Relaxed structures from a DFT study of the Si vacancy at the C core of the basal 30° Shockley partial in SiC (P63mc)

They can include metastable forms and reference structures, such as a clean host or a free molecule. Learned potentials proposed many of the starting structures, and made any amorphous part.

The defect in the dipole's cell (C448Si447, charge -1, net moment 1 μB), relaxed in r2SCAN:
895
Lattice="19.1785 -20.1684 -0.681 18.2296 20.1684 0.7312 0 0 12.3107" pbc="T T T"
Si 20.816 -2.199 0.129
C 15.392 -0.328 0.075
C 17.271 -17.957 0.197
Si 20.842 -17.335 0.206
C 20.896 -5.353 0.239
Si 19.103 -4.728 0.223
C 19.051 -2.833 0.151
C 24.431 -2.8 0.184
Si 15.484 -2.217 0.178
Si 26.208 -2.137 0.197
C 15.553 -15.435 0.287
C 20.889 -15.442 0.258
Si 19.117 -14.81 0.265
C 19.141 -12.913 0.293
C 24.499 -12.923 0.325
Si 15.585 -12.288 0.324
Si 20.927 -12.291 0.296
C 15.592 -10.404 0.322
C 20.932 -10.398 0.305
Si 17.369 -9.772 0.301
Si 22.715 -9.763 0.328
C 12.032 -7.893 0.346
C 17.361 -7.879 0.281
C 22.705 -7.86 0.32
Si 15.58 -7.259 0.292
Si 20.918 -7.244 0.283
C 15.56 -5.374 0.261
Si 13.777 -4.751 0.296
Si 24.473 -4.696 0.278
C 13.735 -2.858 0.253
Si 10.197 -2.292 0.276
C 13.806 -12.904 0.362
C 10.257 -10.393 0.422
C 26.287 -10.401 0.392
Si 12.036 -9.774 0.37
Si 10.25 -7.284 0.406
Si 26.284 -7.212 0.396
C 10.245 -5.415 0.403
C 26.28 -5.298 0.361
Si 28.07 -9.768 0.459
C 28.066 -7.854 0.482
Si 8.473 -4.78 0.488
Si 29.895 -4.698 0.547
C 8.466 -2.904 0.524
C 31.673 -5.349 0.6
C 29.94 -2.801 0.606
C 3.221 -2.846 0.669
Si 5.006 -2.221 0.655
Si 31.754 -2.191 0.693
C 5.078 -0.33 0.768
C 31.88 -0.297 0.84
Si 3.336 0.31 0.789
Si 35.423 0.321 0.843
Si 30.143 0.344 0.912
C 3.429 2.202 0.891
C 30.202 2.242 1.026
Si 7.081 2.76 0.997
Si 33.742 2.845 0.965
C 7.083 4.69 1.022
Si 5.308 5.337 0.982
C 8.864 2.279 1.121
Si 28.48 2.971 1.142
Si 10.689 5.293 1.143
Si 32.019 5.374 1.069
C 10.689 7.215 1.136
Si 7.112 7.858 1.052
C 28.491 4.826 1.162
Si 26.71 5.42 1.239
C 26.708 7.296 1.229
Si 12.47 7.852 1.214
Si 28.488 7.904 1.169
C 12.464 9.755 1.222
Si 24.926 10.399 1.223
C 24.928 12.277 1.216
C 24.998 2.252 1.314
C 12.495 4.685 1.268
C 23.182 4.752 1.321
Si 16.074 5.349 1.33
Si 21.403 5.372 1.342
C 16.052 7.247 1.288
C 21.384 7.264 1.309
Si 17.827 7.876 1.306
Si 23.153 7.896 1.283
C 17.818 9.765 1.294
C 23.149 9.774 1.263
Si 14.248 10.39 1.266
Si 19.596 10.399 1.292
C 14.253 12.292 1.285
C 19.603 12.292 1.299
Si 12.472 12.923 1.252
Si 17.828 12.915 1.31
Si 23.158 12.907 1.267
C 17.853 14.805 1.342
C 23.173 14.785 1.3
Si 16.082 15.439 1.342
Si 21.412 15.432 1.338
Si 25.073 0.352 1.436
C 14.336 2.192 1.421
C 19.706 2.216 1.426
Si 12.514 2.786 1.363
Si 17.916 2.837 1.425
Si 23.223 2.865 1.37
C 17.865 4.726 1.359
C 16.132 17.334 1.404
Si 17.925 17.964 1.422
C 23.342 -0.297 1.524
Si 19.804 0.321 1.53
C 18.002 19.859 1.502
C 18.057 -0.321 1.567
Si 14.43 0.301 1.58
C 19.931 -17.958 1.73
Si 18.169 -17.329 1.745
C 16.39 -2.845 1.717
C 21.729 -2.822 1.691
Si 18.146 -2.209 1.677
Si 23.5 -2.181 1.687
C 12.626 -0.344 1.658
C 18.215 -15.439 1.798
Si 16.448 -14.806 1.826
Si 21.793 -14.813 1.808
C 21.817 -12.913 1.835
Si 18.253 -12.29 1.836
C 18.26 -10.401 1.839
Si 20.039 -9.768 1.84
C 14.692 -7.879 1.84
C 20.03 -7.871 1.824
Si 18.246 -7.252 1.813
C 18.224 -5.364 1.774
C 23.581 -5.334 1.819
Si 16.438 -4.737 1.782
Si 21.781 -4.718 1.773
C 27.207 -2.72 1.817
Si 12.806 -2.225 1.776
C 16.471 -12.913 1.854
Si 12.924 -12.275 1.911
Si 23.606 -12.293 1.859
C 12.927 -10.398 1.901
C 23.609 -10.394 1.875
Si 14.701 -9.77 1.863
Si 25.394 -9.76 1.921
C 25.387 -7.846 1.925
Si 12.909 -7.26 1.872
Si 23.597 -7.23 1.863
C 12.887 -5.373 1.85
Si 11.103 -4.741 1.918
Si 27.191 -4.654 1.906
C 11.043 -2.807 1.904
Si 9.364 -9.774 1.968
C 9.361 -7.9 1.951
Si 7.588 -7.273 2.014
Si 28.965 -7.223 2.039
C 7.595 -5.402 2.035
C 28.975 -5.316 2.054
Si 5.841 -4.738 2.101
Si 7.662 -2.177 2.104
Si 29.052 -2.159 2.146
Si 32.582 -4.722 2.163
C 5.876 -2.851 2.163
C 32.632 -2.824 2.231
Si 2.351 -2.207 2.221
Si 34.433 -2.201 2.271
C 2.418 -0.312 2.304
C 7.71 -0.349 2.339
Si 0.67 0.319 2.324
Si 6.019 0.299 2.317
Si 27.635 0.55 2.348
C 34.521 -0.306 2.371
Si 32.764 0.329 2.406
C 29.274 -0.293 2.457
C 6.105 2.191 2.484
C 32.846 2.219 2.499
Si 4.343 2.826 2.452
C 4.388 4.721 2.503
Si 31.094 2.861 2.567
C 31.126 4.75 2.614
Si 8.002 5.313 2.579
C 8.007 7.23 2.599
C 27.62 2.368 2.705
Si 9.774 2.762 2.669
C 9.802 4.685 2.673
Si 29.371 5.418 2.693
C 29.377 7.295 2.7
Si 9.793 7.85 2.666
C 9.787 9.759 2.688
Si 25.852 2.917 2.824
C 25.827 4.79 2.796
Si 13.391 5.33 2.808
Si 24.054 5.397 2.843
C 13.374 7.234 2.768
C 24.043 7.281 2.819
Si 15.152 7.866 2.815
Si 20.493 7.884 2.846
Si 25.818 7.903 2.774
C 15.144 9.76 2.811
C 20.485 9.769 2.829
C 25.815 9.775 2.754
Si 11.569 10.394 2.752
Si 16.925 10.395 2.831
Si 22.261 10.402 2.808
C 11.569 12.303 2.777
C 16.932 12.291 2.844
C 22.266 12.288 2.809
Si 15.153 12.916 2.834
Si 20.496 12.916 2.839
C 11.609 2.151 2.91
C 22.356 2.23 2.928
Si 15.236 2.824 2.948
C 15.19 4.715 2.87
C 20.527 4.736 2.892
Si 18.744 5.361 2.89
C 18.721 7.255 2.851
C 15.178 14.808 2.865
C 20.516 14.801 2.871
Si 18.751 15.437 2.89
C 26.054 -0.247 2.989
Si 22.445 0.335 3.044
C 17.037 2.206 2.972
Si 20.576 2.847 2.95
C 18.795 17.33 2.95
C 15.393 -0.333 3.112
C 20.699 -0.311 3.088
Si 17.142 0.311 3.077
C 19.049 -2.834 3.23
Si 15.482 -2.22 3.24
Si 20.813 -2.199 3.208
C 17.27 -17.956 3.275
Si 20.835 -17.331 3.284
C 20.885 -15.439 3.336
Si 19.114 -14.808 3.343
C 15.559 -5.374 3.334
C 20.895 -5.353 3.318
Si 19.103 -4.728 3.302
C 13.732 -2.862 3.304
C 24.448 -2.787 3.26
Si 26.236 -2.117 3.281
Si 11.765 0.266 3.277
C 15.553 -15.434 3.364
C 13.807 -12.904 3.439
C 19.14 -12.912 3.371
C 24.499 -12.919 3.402
Si 15.586 -12.288 3.4
Si 20.926 -12.289 3.374
C 15.592 -10.403 3.396
C 20.932 -10.397 3.383
Si 12.036 -9.773 3.445
Si 17.369 -9.771 3.378
Si 22.714 -9.763 3.406
C 12.032 -7.892 3.423
C 17.361 -7.878 3.357
C 22.705 -7.861 3.398
Si 15.58 -7.259 3.369
Si 20.917 -7.244 3.362
C 26.282 -5.298 3.437
Si 13.776 -4.753 3.366
Si 24.478 -4.689 3.356
C 10.257 -10.391 3.499
C 26.288 -10.4 3.471
Si 28.071 -9.767 3.536
Si 10.25 -7.28 3.471
Si 26.285 -7.211 3.473
C 10.245 -5.411 3.47
C 28.067 -7.853 3.56
Si 8.473 -4.774 3.567
Si 29.894 -4.699 3.629
C 8.469 -2.907 3.625
Si 10.214 -2.296 3.568
C 31.672 -5.349 3.679
C 3.218 -2.843 3.742
C 29.936 -2.802 3.696
Si 5 -2.207 3.719
Si 31.749 -2.187 3.778
C 5.046 -0.317 3.826
Si 8.571 0.28 3.833
C 31.861 -0.293 3.937
Si 3.316 0.316 3.857
Si 35.424 0.321 3.921
Si 30.103 0.352 4.007
C 3.418 2.208 3.967
Si 7.036 2.807 4.049
Si 33.741 2.846 4.042
C 8.815 2.158 4.135
C 30.205 2.24 4.111
C 7.081 4.704 4.097
Si 5.3 5.345 4.056
Si 32.019 5.374 4.147
Si 7.112 7.862 4.13
C 10.204 -0.493 4.153
Si 28.475 2.927 4.229
C 28.486 4.802 4.244
Si 10.703 5.316 4.223
C 10.695 7.228 4.22
Si 28.487 7.907 4.247
C 12.506 4.697 4.342
Si 26.712 5.415 4.317
C 26.71 7.293 4.306
Si 12.474 7.858 4.293
C 12.467 9.759 4.3
C 23.149 9.775 4.34
Si 14.249 10.392 4.343
Si 24.926 10.401 4.299
C 24.928 12.28 4.291
Si 12.472 12.924 4.33
Si 23.159 12.913 4.34
C 24.998 2.261 4.389
Si 12.537 2.801 4.43
Si 23.224 2.866 4.445
C 17.864 4.725 4.436
C 23.182 4.753 4.398
Si 16.074 5.348 4.408
Si 21.404 5.373 4.419
C 16.051 7.246 4.365
C 21.384 7.264 4.386
Si 17.826 7.876 4.384
Si 23.153 7.897 4.36
C 17.817 9.765 4.372
Si 19.596 10.399 4.37
C 14.254 12.293 4.363
C 19.603 12.292 4.377
Si 17.828 12.916 4.388
C 17.852 14.805 4.42
C 23.174 14.794 4.369
Si 16.082 15.439 4.42
Si 21.412 15.435 4.412
Si 25.112 0.369 4.497
C 14.361 2.195 4.495
C 19.704 2.215 4.504
Si 17.914 2.835 4.502
C 16.133 17.334 4.482
Si 17.924 17.964 4.5
C 18.04 -0.32 4.644
C 23.363 -0.289 4.584
Si 14.531 0.3 4.647
Si 19.795 0.32 4.608
C 18.002 19.86 4.583
C 12.843 -0.363 4.723
C 19.931 -17.958 4.81
Si 18.168 -17.329 4.824
Si 21.783 -4.716 4.849
C 16.38 -2.842 4.793
C 21.733 -2.82 4.765
Si 18.139 -2.209 4.753
Si 23.505 -2.174 4.759
C 18.215 -15.439 4.877
Si 16.447 -14.805 4.904
Si 21.791 -14.811 4.885
C 16.47 -12.912 4.932
C 21.817 -12.912 4.913
Si 18.252 -12.29 4.914
Si 23.607 -12.294 4.938
C 18.259 -10.401 4.917
Si 14.707 -9.777 4.94
Si 20.038 -9.768 4.918
C 14.705 -7.894 4.917
C 20.029 -7.871 4.902
Si 12.928 -7.284 4.95
Si 18.245 -7.252 4.89
Si 23.597 -7.23 4.94
C 12.926 -5.418 4.927
C 18.221 -5.363 4.851
C 23.582 -5.334 4.894
Si 16.434 -4.737 4.859
C 27.197 -2.73 4.898
Si 12.867 -2.256 4.855
Si 12.925 -12.274 4.988
C 12.929 -10.397 4.978
C 23.61 -10.395 4.954
Si 9.365 -9.77 5.045
Si 25.394 -9.76 4.999
C 9.364 -7.892 5.027
C 25.388 -7.846 5.002
Si 11.15 -4.833 4.994
Si 27.188 -4.657 4.984
C 11.164 -3.005 4.984
Si 7.587 -7.274 5.09
Si 28.965 -7.225 5.117
C 7.589 -5.404 5.11
C 28.973 -5.32 5.133
Si 5.83 -4.748 5.177
Si 32.583 -4.723 5.24
C 5.844 -2.865 5.241
Si 7.604 -2.234 5.183
Si 29.023 -2.148 5.225
C 32.637 -2.827 5.307
Si 2.355 -2.206 5.299
Si 34.435 -2.201 5.348
C 7.616 -0.346 5.322
C 2.425 -0.312 5.39
C 34.528 -0.306 5.447
Si 0.671 0.318 5.407
Si 5.927 0.304 5.385
C 29.162 -0.262 5.518
Si 32.776 0.331 5.475
Si 4.334 2.832 5.527
C 6.098 2.193 5.551
C 32.849 2.221 5.577
Si 31.098 2.863 5.642
C 4.387 4.723 5.58
Si 9.795 2.745 5.709
C 9.801 4.662 5.727
C 31.127 4.751 5.691
Si 8.005 5.312 5.654
C 8.009 7.227 5.676
Si 9.794 7.854 5.746
C 27.591 2.372 5.778
Si 29.372 5.42 5.762
C 13.376 7.233 5.848
C 29.378 7.296 5.774
C 9.787 9.761 5.767
C 25.816 9.777 5.83
Si 11.569 10.394 5.83
C 10.246 -0.514 5.891
Si 25.837 2.928 5.899
C 25.822 4.797 5.876
Si 13.394 5.329 5.888
Si 24.051 5.4 5.921
C 18.721 7.255 5.929
C 24.042 7.283 5.896
Si 15.153 7.866 5.894
Si 20.493 7.885 5.923
Si 25.818 7.904 5.85
C 15.144 9.76 5.888
C 20.486 9.77 5.907
Si 16.925 10.395 5.909
Si 22.262 10.404 5.884
C 11.569 12.303 5.855
C 16.932 12.291 5.922
C 22.268 12.291 5.884
Si 15.153 12.916 5.912
Si 20.496 12.917 5.916
C 15.179 14.808 5.943
C 20.518 14.802 5.948
C 25.947 -0.285 6.046
C 11.642 2.157 5.96
C 22.36 2.229 6.005
Si 15.237 2.824 6.029
Si 20.578 2.847 6.027
C 15.192 4.715 5.952
C 20.528 4.735 5.969
Si 18.745 5.36 5.967
Si 18.751 15.437 5.968
C 18.797 17.331 6.029
Si 22.456 0.335 6.111
Si 27.59 0.553 6.142
C 17.039 2.207 6.055
C 15.401 -0.33 6.223
C 20.706 -0.311 6.16
Si 11.871 0.266 6.179
Si 17.146 0.312 6.176
C 19.05 -2.833 6.304
C 24.431 -2.799 6.339
Si 15.491 -2.219 6.33
Si 20.815 -2.199 6.283
C 17.27 -17.957 6.355
Si 20.839 -17.334 6.363
C 15.553 -15.435 6.443
C 20.888 -15.442 6.414
Si 19.116 -14.81 6.421
C 19.141 -12.913 6.449
C 17.362 -7.88 6.436
Si 15.582 -7.261 6.447
Si 20.918 -7.244 6.439
C 15.563 -5.377 6.415
C 20.896 -5.353 6.395
Si 13.782 -4.757 6.448
Si 19.103 -4.728 6.378
Si 24.472 -4.696 6.434
C 13.745 -2.866 6.403
Si 26.208 -2.137 6.352
C 13.806 -12.905 6.517
C 24.502 -12.927 6.479
Si 15.586 -12.289 6.479
Si 20.927 -12.291 6.452
C 15.593 -10.405 6.477
C 20.932 -10.398 6.461
C 26.288 -10.402 6.548
Si 12.037 -9.776 6.524
Si 17.369 -9.772 6.456
Si 22.715 -9.763 6.484
C 12.034 -7.896 6.501
C 22.705 -7.861 6.475
C 26.28 -5.298 6.516
Si 10.249 -2.321 6.462
C 10.257 -10.393 6.575
Si 28.07 -9.767 6.615
C 28.066 -7.853 6.638
Si 10.252 -7.288 6.558
Si 26.284 -7.211 6.552
C 10.249 -5.421 6.554
Si 8.479 -4.785 6.635
Si 29.895 -4.698 6.702
C 8.488 -2.91 6.672
C 31.673 -5.349 6.756
C 3.22 -2.845 6.825
C 29.94 -2.801 6.762
Si 5.002 -2.219 6.807
Si 31.754 -2.191 6.849
Si 8.668 0.248 6.751
C 5.072 -0.327 6.924
Si 3.328 0.312 6.948
C 31.88 -0.297 6.996
Si 35.422 0.321 7.001
C 3.426 2.203 7.047
Si 30.143 0.344 7.068
Si 7.055 2.783 7.116
Si 33.741 2.845 7.121
Si 5.307 5.335 7.133
C 8.855 2.116 7.173
C 30.202 2.242 7.182
C 7.093 4.685 7.17
Si 32.018 5.374 7.225
Si 7.113 7.859 7.208
Si 28.48 2.971 7.297
C 28.491 4.826 7.317
Si 10.697 5.296 7.297
C 10.691 7.214 7.295
Si 28.488 7.904 7.324
C 12.5 4.687 7.421
Si 26.71 5.42 7.394
C 16.053 7.247 7.443
C 26.708 7.296 7.384
Si 12.472 7.853 7.371
Si 23.153 7.896 7.438
C 12.465 9.756 7.378
C 17.818 9.765 7.449
C 23.149 9.774 7.418
Si 14.248 10.39 7.421
Si 19.596 10.399 7.447
Si 24.926 10.398 7.376
C 14.253 12.292 7.441
C 24.928 12.277 7.367
Si 12.472 12.923 7.408
Si 23.159 12.91 7.419
C 23.174 14.791 7.45
C 24.998 2.252 7.47
Si 12.527 2.788 7.508
Si 23.223 2.864 7.525
C 17.866 4.726 7.514
C 23.182 4.752 7.476
Si 16.076 5.35 7.486
Si 21.403 5.372 7.497
C 21.383 7.264 7.464
Si 17.827 7.876 7.462
C 19.603 12.292 7.454
Si 17.828 12.916 7.465
C 17.852 14.805 7.497
Si 16.082 15.439 7.498
Si 21.412 15.433 7.492
Si 25.072 0.352 7.591
C 14.347 2.19 7.574
C 19.707 2.216 7.581
Si 17.918 2.837 7.58
C 16.132 17.334 7.56
Si 17.924 17.964 7.578
C 18.061 -0.321 7.721
C 23.341 -0.297 7.679
Si 14.463 0.297 7.735
Si 19.806 0.321 7.685
C 18.001 19.859 7.664
C 21.728 -2.822 7.846
Si 18.148 -2.209 7.832
Si 23.499 -2.181 7.842
C 12.688 -0.358 7.809
C 19.935 -17.96 7.888
Si 18.171 -17.33 7.902
C 18.225 -5.365 7.929
Si 16.44 -4.739 7.937
Si 21.781 -4.718 7.928
C 16.394 -2.846 7.872
Si 12.834 -2.241 7.932
C 18.217 -15.44 7.954
Si 16.449 -14.806 7.982
Si 21.798 -14.819 7.962
C 16.472 -12.914 8.01
C 21.82 -12.917 7.99
Si 18.253 -12.291 7.992
Si 23.61 -12.298 8.016
C 18.26 -10.402 7.995
C 23.61 -10.397 8.031
Si 14.703 -9.773 8.018
Si 20.039 -9.769 7.996
C 14.697 -7.884 7.995
C 20.03 -7.872 7.98
Si 12.915 -7.271 8.028
Si 18.247 -7.253 7.968
Si 23.597 -7.231 8.019
C 12.9 -5.388 8.005
C 23.581 -5.334 7.975
C 27.206 -2.721 7.972
Si 12.924 -12.276 8.066
C 12.928 -10.4 8.056
Si 9.364 -9.777 8.122
Si 25.394 -9.762 8.077
C 9.362 -7.905 8.104
C 25.387 -7.847 8.08
Si 11.119 -4.773 8.071
Si 27.191 -4.654 8.061
C 11.082 -2.861 8.056
Si 7.588 -7.282 8.165
Si 28.965 -7.224 8.195
C 7.597 -5.413 8.183
C 28.975 -5.317 8.21
Si 5.84 -4.752 8.255
Si 32.582 -4.722 8.319
C 5.878 -2.862 8.317
Si 7.67 -2.263 8.257
Si 29.052 -2.159 8.301
C 7.834 -0.373 8.342
C 32.632 -2.825 8.387
Si 2.353 -2.208 8.377
Si 34.432 -2.201 8.427
C 2.427 -0.314 8.467
C 34.52 -0.306 8.528
Si 0.674 0.318 8.484
Si 6.04 0.28 8.451
Si 27.635 0.55 8.503
C 29.274 -0.293 8.612
Si 32.763 0.329 8.562
C 6.134 2.17 8.625
Si 4.355 2.814 8.604
C 32.845 2.219 8.655
Si 31.093 2.861 8.723
C 4.398 4.71 8.657
Si 8.003 5.301 8.735
Si 9.786 2.719 8.801
C 9.794 4.641 8.802
C 31.126 4.749 8.77
Si 29.371 5.418 8.848
C 8.009 7.219 8.753
Si 9.793 7.846 8.823
C 9.787 9.756 8.844
C 27.62 2.368 8.86
C 13.375 7.231 8.924
C 29.377 7.294 8.855
Si 25.817 7.902 8.929
C 25.815 9.774 8.908
Si 11.568 10.392 8.908
C 11.569 12.301 8.932
C 11.62 2.134 9.046
Si 25.852 2.917 8.979
C 15.191 4.714 9.026
C 20.527 4.736 9.048
C 25.827 4.79 8.952
Si 13.392 5.328 8.963
Si 18.744 5.361 9.046
Si 24.054 5.396 8.999
C 18.721 7.255 9.007
C 24.043 7.28 8.974
Si 15.153 7.865 8.971
Si 20.493 7.884 9.001
C 15.144 9.759 8.966
C 20.485 9.769 8.984
Si 16.925 10.394 8.986
Si 22.262 10.402 8.961
C 16.931 12.291 8.999
C 22.267 12.288 8.961
Si 15.153 12.915 8.989
Si 20.496 12.915 8.993
C 15.178 14.808 9.021
C 20.517 14.801 9.025
Si 18.751 15.436 9.045
C 26.054 -0.247 9.145
C 17.04 2.206 9.128
C 22.356 2.23 9.084
Si 15.238 2.824 9.104
Si 20.576 2.847 9.106
C 18.796 17.33 9.106
C 20.699 -0.311 9.244
Si 17.151 0.311 9.236
Si 22.445 0.335 9.199
C 15.409 -0.334 9.272
C 17.271 -17.957 9.431
Si 20.847 -17.338 9.44
C 19.049 -2.833 9.387
C 24.447 -2.787 9.415
Si 15.491 -2.221 9.398
Si 20.813 -2.199 9.364
Si 26.235 -2.118 9.436
Si 11.826 0.248 9.387
C 15.554 -15.435 9.52
C 20.892 -15.445 9.491
Si 19.118 -14.812 9.498
C 19.142 -12.915 9.526
Si 20.928 -12.293 9.53
C 20.932 -10.399 9.538
Si 17.37 -9.773 9.533
C 17.362 -7.88 9.512
Si 15.583 -7.262 9.524
Si 20.918 -7.245 9.517
C 15.564 -5.377 9.491
C 20.895 -5.353 9.474
Si 13.782 -4.759 9.524
Si 19.103 -4.728 9.457
Si 24.478 -4.69 9.511
C 13.745 -2.869 9.465
C 13.807 -12.905 9.595
C 24.502 -12.928 9.557
Si 15.586 -12.289 9.556
C 15.593 -10.405 9.552
C 26.288 -10.404 9.625
Si 12.038 -9.778 9.601
Si 22.714 -9.765 9.562
C 12.036 -7.899 9.579
C 22.705 -7.862 9.553
Si 10.255 -7.295 9.628
Si 26.285 -7.212 9.628
C 10.254 -5.432 9.625
C 26.282 -5.298 9.592
C 10.257 -10.392 9.654
Si 28.07 -9.769 9.692
C 28.066 -7.854 9.715
Si 8.48 -4.812 9.718
Si 10.241 -2.359 9.68
C 31.672 -5.35 9.834
Si 29.894 -4.7 9.785
C 8.487 -2.955 9.767
C 3.223 -2.846 9.896
C 29.936 -2.803 9.851
Si 5.009 -2.225 9.88
Si 31.749 -2.187 9.933
C 5.109 -0.332 9.977
Si 8.638 0.238 9.985
Si 3.35 0.309 10.013
C 31.86 -0.293 10.092
Si 35.425 0.321 10.077
C 3.44 2.199 10.124
C 10.276 -0.552 10.175
Si 30.102 0.352 10.163
Si 7.055 2.781 10.21
Si 33.742 2.845 10.197
Si 5.308 5.333 10.214
C 8.831 2.11 10.273
C 30.205 2.24 10.266
C 7.09 4.683 10.251
Si 32.02 5.374 10.302
Si 7.114 7.855 10.287
Si 28.475 2.927 10.384
C 28.486 4.802 10.399
Si 10.693 5.286 10.376
C 10.69 7.209 10.369
Si 12.47 7.85 10.448
Si 28.487 7.905 10.402
C 24.929 12.277 10.446
C 24.998 2.261 10.544
C 12.502 4.686 10.494
Si 26.712 5.414 10.472
C 16.051 7.245 10.521
C 21.383 7.264 10.542
C 26.709 7.293 10.462
Si 17.826 7.875 10.539
Si 23.153 7.896 10.515
C 12.464 9.753 10.456
C 17.817 9.765 10.527
C 23.149 9.774 10.495
Si 14.247 10.389 10.499
Si 19.596 10.399 10.525
Si 24.926 10.398 10.455
C 14.253 12.291 10.518
C 19.603 12.291 10.532
Si 12.472 12.923 10.486
Si 17.828 12.915 10.543
Si 23.158 12.906 10.495
C 23.173 14.784 10.522
C 14.358 2.194 10.649
Si 12.531 2.792 10.582
Si 23.224 2.866 10.601
C 17.864 4.725 10.593
C 23.182 4.753 10.553
Si 16.073 5.348 10.564
Si 21.404 5.373 10.574
C 17.853 14.804 10.575
Si 16.083 15.438 10.575
Si 21.412 15.431 10.567
C 16.133 17.333 10.637
C 23.363 -0.289 10.74
Si 25.112 0.369 10.652
C 19.704 2.215 10.66
Si 17.914 2.835 10.659
Si 17.925 17.964 10.656
C 18.004 19.858 10.739
C 18.041 -0.32 10.805
Si 14.54 0.301 10.804
Si 19.795 0.32 10.766
C 21.733 -2.82 10.921
Si 18.14 -2.208 10.911
Si 23.505 -2.174 10.915
C 12.855 -0.36 10.871
C 19.937 -17.961 10.963
Si 18.172 -17.331 10.979
C 18.217 -15.441 11.031
Si 21.798 -14.818 11.041
Si 18.245 -7.252 11.046
C 18.221 -5.364 11.007
C 23.582 -5.334 11.049
Si 16.434 -4.736 11.016
Si 21.783 -4.716 11.005
C 16.381 -2.842 10.953
Si 12.866 -2.258 11.009
Si 16.449 -14.806 11.059
C 16.471 -12.913 11.088
C 21.819 -12.917 11.068
Si 12.925 -12.275 11.144
Si 18.253 -12.291 11.069
Si 23.609 -12.297 11.093
C 12.929 -10.399 11.135
C 18.259 -10.402 11.073
C 23.61 -10.396 11.108
Si 14.708 -9.778 11.096
Si 20.039 -9.769 11.073
C 14.706 -7.895 11.073
C 20.029 -7.872 11.057
Si 12.93 -7.288 11.106
Si 23.598 -7.231 11.095
C 12.929 -5.423 11.084
Si 27.188 -4.658 11.139
C 11.165 -3.02 11.134
C 27.197 -2.731 11.053
Si 9.366 -9.773 11.202
Si 25.394 -9.761 11.154
C 9.365 -7.896 11.185
C 25.388 -7.846 11.157
Si 7.588 -7.28 11.248
Si 11.153 -4.844 11.154
Si 28.965 -7.226 11.272
C 7.59 -5.412 11.269
C 28.973 -5.321 11.288
Si 5.824 -4.768 11.335
Si 7.605 -2.307 11.318
C 7.604 -0.481 11.292
Si 32.584 -4.723 11.395
C 5.836 -2.896 11.396
Si 29.022 -2.148 11.38
C 32.637 -2.828 11.462
Si 2.359 -2.209 11.454
Si 34.435 -2.201 11.502
C 2.44 -0.315 11.537
C 34.527 -0.306 11.601
Si 0.681 0.316 11.557
Si 5.993 0.294 11.585
Si 32.775 0.33 11.63
C 10.326 -0.6 11.747
C 29.162 -0.263 11.673
C 6.133 2.175 11.72
C 32.849 2.22 11.731
Si 4.358 2.818 11.69
C 4.396 4.713 11.736
Si 31.098 2.863 11.797
C 31.127 4.751 11.847
Si 8.005 5.296 11.819
C 8.008 7.219 11.832
C 27.591 2.372 11.934
Si 9.776 2.678 11.909
C 9.795 4.638 11.881
Si 29.372 5.42 11.917
C 29.378 7.295 11.93
Si 9.791 7.845 11.898
C 9.786 9.756 11.921
C 25.822 4.797 12.031
Si 13.388 5.323 12.044
C 13.373 7.229 12.002
Si 15.151 7.864 12.049
Si 25.818 7.903 12.006
C 15.143 9.759 12.043
C 25.816 9.776 11.986
Si 11.568 10.391 11.985
Si 22.262 10.402 12.04
C 11.569 12.301 12.01
C 22.268 12.289 12.04
C 11.634 2.156 12.116
Si 25.837 2.928 12.054
C 15.188 4.714 12.107
C 20.528 4.735 12.125
Si 18.745 5.36 12.123
Si 24.051 5.4 12.076
C 18.721 7.255 12.084
C 24.042 7.283 12.052
Si 20.493 7.884 12.079
C 20.486 9.769 12.062
Si 16.924 10.394 12.064
C 16.931 12.29 12.077
Si 15.153 12.915 12.067
Si 20.497 12.916 12.071
C 15.179 14.807 12.098
C 20.519 14.801 12.103
Si 18.752 15.437 12.123
C 25.947 -0.285 12.201
C 17.034 2.207 12.211
C 22.36 2.23 12.161
Si 15.231 2.823 12.186
Si 20.578 2.847 12.183
C 18.799 17.331 12.183
C 20.707 -0.311 12.317
Si 11.839 0.284 12.311
Si 17.141 0.312 12.335
Si 22.456 0.335 12.267
Si 27.59 0.553 12.297
